Relaxed crystal structures

ZrBe5 (P6/mmm), relaxed in r2SCAN:
{"group": "P6/mmm", "cell": {"a": 4.563, "c": 3.46}, "sites": [["Zr", "1a", 0, 0, 0], ["Be", "2c", "1/3", "2/3", 0], ["Be", "3g", 0.5, 0, 0.5]]}

KBe4As3 (P4/mmm), relaxed in r2SCAN:
{"group": "P4/mmm", "cell": {"a": 3.762, "c": 9.819}, "sites": [["K", "1a", 0, 0, 0], ["As", "1b", 0, 0, 0.5], ["As", "2h", 0.5, 0.5, 0.2247], ["Be", "4i", 0, 0.5, 0.3501]]}

KBe4SiAs2 (P4/mmm), relaxed in r2SCAN:
{"group": "P4/mmm", "cell": {"a": 3.714, "c": 9.738}, "sites": [["K", "1a", 0, 0, 0], ["Si", "1b", 0, 0, 0.5], ["As", "2h", 0.5, 0.5, 0.2246], ["Be", "4i", 0, 0.5, 0.3572]]}

BaBe4As3 (P4/mmm), relaxed in r2SCAN:
{"group": "P4/mmm", "cell": {"a": 3.955, "c": 8.884}, "sites": [["Ba", "1a", 0, 0, 0], ["As", "1b", 0, 0, 0.5], ["As", "2h", 0.5, 0.5, 0.2247], ["Be", "4i", 0, 0.5, 0.3595]]}

Be4TlAs3 (P4/mmm), relaxed in r2SCAN:
{"group": "P4/mmm", "cell": {"a": 3.752, "c": 9.914}, "sites": [["Tl", "1a", 0, 0, 0], ["As", "1b", 0, 0, 0.5], ["As", "2h", 0.5, 0.5, 0.2265], ["Be", "4i", 0, 0.5, 0.3512]]}

Be4PbAs3 (P4/mmm), relaxed in r2SCAN:
{"group": "P4/mmm", "cell": {"a": 3.71, "c": 9.75}, "sites": [["Pb", "1a", 0, 0, 0], ["As", "1b", 0, 0, 0.5], ["As", "2h", 0.5, 0.5, 0.2171], ["Be", "4i", 0, 0.5, 0.3474]]}

KBe4GeAs2 (P4mm), relaxed in r2SCAN:
{"group": "P4mm", "cell": {"a": 3.665, "c": 10.319}, "sites": [["K", "1a", 0, 0, 0], ["As", "1a", 0, 0, 0.4936], ["As", "1b", 0.5, 0.5, 0.2229], ["Ge", "1b", 0.5, 0.5, 0.781], ["Be", "2c", 0.5, 0, 0.3451], ["Be", "2c", 0.5, 0, 0.6373]]}

Zr2Be3Si (P-6m2), relaxed in r2SCAN:
{"group": "P-6m2", "cell": {"a": 3.828, "c": 6.612}, "sites": [["Zr", "2g", 0, 0, 0.2428], ["Be", "1c", "1/3", "2/3", 0], ["Be", "1d", "1/3", "2/3", 0.5], ["Be", "1e", "2/3", "1/3", 0], ["Si", "1f", "2/3", "1/3", 0.5]]}
